Relaxed structures: Fm-3m Ni(111) on P63mc GaN(0001)B

7 cells of Ni(111) on 4 of GaN(0001)B, with [12-3] along [11-20]; the film is strained by −1.9% and −1.9% in the plane and +2.1% along its normal. The learned potential PET-MAD placed the film on the substrate, for up to three pairs of terminations. DFT then relaxed up to 6 Å on each side of the interface, with the rest of the substrate held and the rest of the film rigid, and the same atoms of each slab alone.

The interface (Ga36N36Ni42), relaxed in r2SCAN+rVV10:
114
Lattice="6.3647 0 0 3.1824 5.512 0 0 0 48" pbc="T T F"
N 3.184 5.51 6.771
Ga 1.424 0.818 7.872
Ga 4.944 0.817 7.872
Ga 3.183 3.868 7.869
N 3.182 1.832 8.298
Ga 6.364 3.672 8.47
N 7.934 4.577 8.749
N 6.365 1.86 8.751
N 4.795 4.577 8.75
Ga 3.182 1.835 10.443
Ga 6.365 1.818 10.677
Ga 4.758 4.6 10.677
Ga 7.971 4.6 10.676
N 1.62 0.933 11.239
N 4.744 0.933 11.238
N 3.182 3.638 11.238
N 6.364 3.672 11.279
Ga 1.591 0.919 13.202
Ga 4.774 0.919 13.202
Ga 3.182 3.675 13.202
Ga 6.365 3.675 13.202
N 3.182 1.837 13.841
N 6.365 1.837 13.841
N 4.774 4.593 13.841
N 7.956 4.593 13.841
Ga 3.182 1.837 15.793
Ga 6.365 1.837 15.793
Ga 4.774 4.593 15.793
Ga 7.956 4.593 15.793
N 1.591 0.919 16.432
N 4.774 0.919 16.432
N 3.182 3.675 16.432
N 6.365 3.675 16.432
Ga 1.591 0.919 18.384
Ga 4.774 0.919 18.384
Ga 3.182 3.675 18.384
Ga 6.365 3.675 18.384
N 3.182 1.837 19.023
N 6.365 1.837 19.023
N 4.774 4.593 19.023
N 7.956 4.593 19.023
Ga 3.182 1.837 20.976
Ga 6.365 1.837 20.976
Ga 4.774 4.593 20.976
Ga 7.956 4.593 20.976
N 1.591 0.919 21.615
N 4.774 0.919 21.615
N 3.182 3.675 21.615
N 6.365 3.675 21.615
Ga 1.591 0.919 23.567
Ga 4.774 0.919 23.567
Ga 3.182 3.675 23.567
Ga 6.365 3.675 23.567
N 3.182 1.837 24.206
N 6.365 1.837 24.206
N 4.774 4.593 24.206
N 7.956 4.593 24.206
Ga 4.772 4.593 26.146
Ga 7.962 4.596 26.135
Ga 3.194 1.844 26.158
Ga 6.362 1.838 26.164
N 1.604 0.915 26.726
N 4.768 0.901 26.791
N 3.176 3.686 26.816
N 6.375 3.693 26.766
Ga 1.625 0.946 28.65
Ga 6.404 3.712 28.718
Ga 4.827 0.846 28.76
Ga 3.16 3.754 28.789
N 6.401 1.862 29.137
N 3.191 1.855 29.324
N 4.823 4.637 29.371
Ni 8.967 5.062 30.919
Ni 6.335 1.898 31.041
Ni 2.256 2.677 31.007
Ni 1.751 0.269 31.126
Ni 4.009 1.149 31.057
Ni 4.522 3.531 31.109
Ni 6.822 4.26 31.095
Ni 5.41 0.837 33.034
Ni 3.152 0.058 33.105
Ni 1.331 1.634 33.072
Ni 3.608 2.429 33.082
Ni 5.883 3.207 33.087
Ni 8.152 3.985 33.057
Ni 4.032 4.791 33.106
Ni 0.416 0.593 35.097
Ni 2.693 1.374 35.105
Ni 4.968 2.16 35.084
Ni 7.241 2.951 35.106
Ni 3.142 3.736 35.098
Ni 5.417 4.526 35.108
Ni 7.697 5.311 35.099
Ni 1.78 0.326 37.123
Ni 4.053 1.113 37.123
Ni 6.326 1.901 37.123
Ni 2.234 2.688 37.123
Ni 4.507 3.475 37.123
Ni 6.781 4.263 37.123
Ni 9.054 5.05 37.123
Ni 3.144 0.063 39.168
Ni 5.417 0.851 39.168
Ni 1.325 1.638 39.168
Ni 3.598 2.426 39.168
Ni 5.871 3.213 39.168
Ni 8.144 4 39.168
Ni 4.053 4.788 39.168
Ni 0.416 0.588 41.214
Ni 2.689 1.376 41.214
Ni 4.962 2.163 41.214
Ni 7.235 2.951 41.214
Ni 3.144 3.738 41.214
Ni 5.417 4.525 41.214
Ni 7.69 5.313 41.214

The strained slab of Fm-3m Ni(111) alone (Ni42), relaxed in r2SCAN+rVV10:
42
Lattice="6.3647 0 0 3.1824 5.512 0 0 0 24" pbc="T T F"
Ni 1.783 0.327 6.952
Ni 4.056 1.114 6.952
Ni 6.329 1.902 6.952
Ni 2.238 2.689 6.952
Ni 4.511 3.477 6.952
Ni 6.784 4.264 6.952
Ni 9.057 5.051 6.952
Ni 3.147 0.068 8.961
Ni 5.42 0.856 8.961
Ni 1.328 1.643 8.961
Ni 3.601 2.43 8.961
Ni 5.875 3.218 8.961
Ni 8.148 4.005 8.961
Ni 4.056 4.793 8.961
Ni 0.42 0.592 10.988
Ni 2.693 1.379 10.988
Ni 4.966 2.166 10.988
Ni 7.239 2.954 10.988
Ni 3.148 3.741 10.988
Ni 5.421 4.529 10.988
Ni 7.694 5.316 10.988
Ni 1.785 0.327 13.023
Ni 4.059 1.114 13.023
Ni 6.332 1.902 13.023
Ni 2.24 2.689 13.023
Ni 4.513 3.477 13.023
Ni 6.786 4.264 13.023
Ni 9.059 5.051 13.023
Ni 3.149 0.064 15.068
Ni 5.422 0.852 15.068
Ni 1.331 1.639 15.068
Ni 3.604 2.427 15.068
Ni 5.877 3.214 15.068
Ni 8.15 4.002 15.068
Ni 4.059 4.789 15.068
Ni 0.422 0.589 17.113
Ni 2.695 1.377 17.113
Ni 4.968 2.164 17.113
Ni 7.241 2.952 17.113
Ni 3.149 3.739 17.113
Ni 5.422 4.526 17.113
Ni 7.696 5.314 17.113

The interface (Ga36N36Ni42), relaxed in r2SCAN+rVV10:
114
Lattice="6.3647 0 0 3.1824 5.512 0 0 0 48" pbc="T T F"
Ga 3.228 1.865 6.899
Ga 6.317 1.863 6.901
Ga 4.772 4.534 6.9
N 1.591 0.916 7.176
N 4.772 0.914 7.196
N 3.172 3.68 7.194
N 6.371 3.676 7.194
Ga 4.773 0.88 9.127
Ga 3.151 3.691 9.127
Ga 6.397 3.692 9.127
Ga 1.591 0.917 9.25
N 3.186 1.838 9.796
N 6.36 1.838 9.796
N 4.773 4.587 9.796
N 7.956 4.591 9.82
Ga 3.182 1.837 11.75
Ga 6.365 1.837 11.75
Ga 4.774 4.593 11.75
Ga 7.956 4.593 11.75
N 1.591 0.919 12.389
N 4.774 0.919 12.389
N 3.182 3.675 12.389
N 6.365 3.675 12.389
Ga 1.591 0.919 14.341
Ga 4.774 0.919 14.341
Ga 3.182 3.675 14.341
Ga 6.365 3.675 14.341
N 3.182 1.837 14.98
N 6.365 1.837 14.98
N 4.774 4.593 14.98
N 7.956 4.593 14.98
Ga 3.182 1.837 16.932
Ga 6.365 1.837 16.932
Ga 4.774 4.593 16.932
Ga 7.956 4.593 16.932
N 1.591 0.919 17.571
N 4.774 0.919 17.571
N 3.182 3.675 17.571
N 6.365 3.675 17.571
Ga 1.591 0.919 19.524
Ga 4.774 0.919 19.524
Ga 3.182 3.675 19.524
Ga 6.365 3.675 19.524
N 3.182 1.837 20.163
N 6.365 1.837 20.163
N 4.774 4.593 20.163
N 7.956 4.593 20.163
Ga 3.182 1.837 22.115
Ga 6.365 1.837 22.115
Ga 4.774 4.593 22.115
Ga 7.956 4.593 22.115
N 1.591 0.919 22.754
N 4.774 0.919 22.754
N 3.182 3.675 22.754
N 6.365 3.675 22.754
Ga 1.601 0.895 24.73
Ga 4.782 0.919 24.663
Ga 3.209 3.687 24.731
Ga 6.351 3.687 24.73
N 3.208 1.829 25.306
N 6.36 1.829 25.307
N 7.962 4.612 25.309
N 4.781 4.593 25.465
Ga 3.277 1.798 27.237
Ga 6.312 1.794 27.238
Ga 7.963 4.68 27.241
Ga 4.786 4.595 27.555
N 1.616 1.029 27.926
N 3.1 3.625 27.921
N 6.467 3.617 27.934
N 4.795 0.921 28.036
Ga 1.618 2.76 29.059
Ni 4.849 0.939 30.056
Ni 2.606 0.171 30.821
Ni 5.329 3.299 30.805
Ni 3.488 4.893 30.835
Ni 3.087 2.494 30.94
Ni 7.086 1.712 30.966
Ni 7.607 4.148 30.957
Ni 4.447 2.25 32.835
Ni 4.873 4.625 32.834
Ni 7.141 5.447 32.847
Ni 6.208 0.668 32.86
Ni 2.145 1.478 32.908
Ni 6.692 3.054 32.909
Ni 2.601 3.834 32.91
Ni 1.234 0.424 34.893
Ni 3.516 1.224 34.9
Ni 5.78 1.998 34.899
Ni 1.69 2.793 34.912
Ni 3.97 3.583 34.891
Ni 6.23 4.372 34.893
Ni 8.499 5.158 34.903
Ni 2.595 0.17 36.923
Ni 4.868 0.958 36.923
Ni 7.141 1.745 36.923
Ni 3.049 2.533 36.923
Ni 5.323 3.32 36.923
Ni 7.596 4.107 36.923
Ni 3.504 4.895 36.923
Ni 6.232 0.695 38.968
Ni 2.14 1.483 38.968
Ni 4.413 2.27 38.968
Ni 6.686 3.058 38.968
Ni 2.595 3.845 38.968
Ni 4.868 4.632 38.968
Ni 7.141 5.42 38.968
Ni 1.231 0.433 41.013
Ni 3.504 1.22 41.013
Ni 5.777 2.008 41.013
Ni 1.685 2.795 41.013
Ni 3.959 3.583 41.013
Ni 6.232 4.37 41.013
Ni 8.505 5.157 41.013
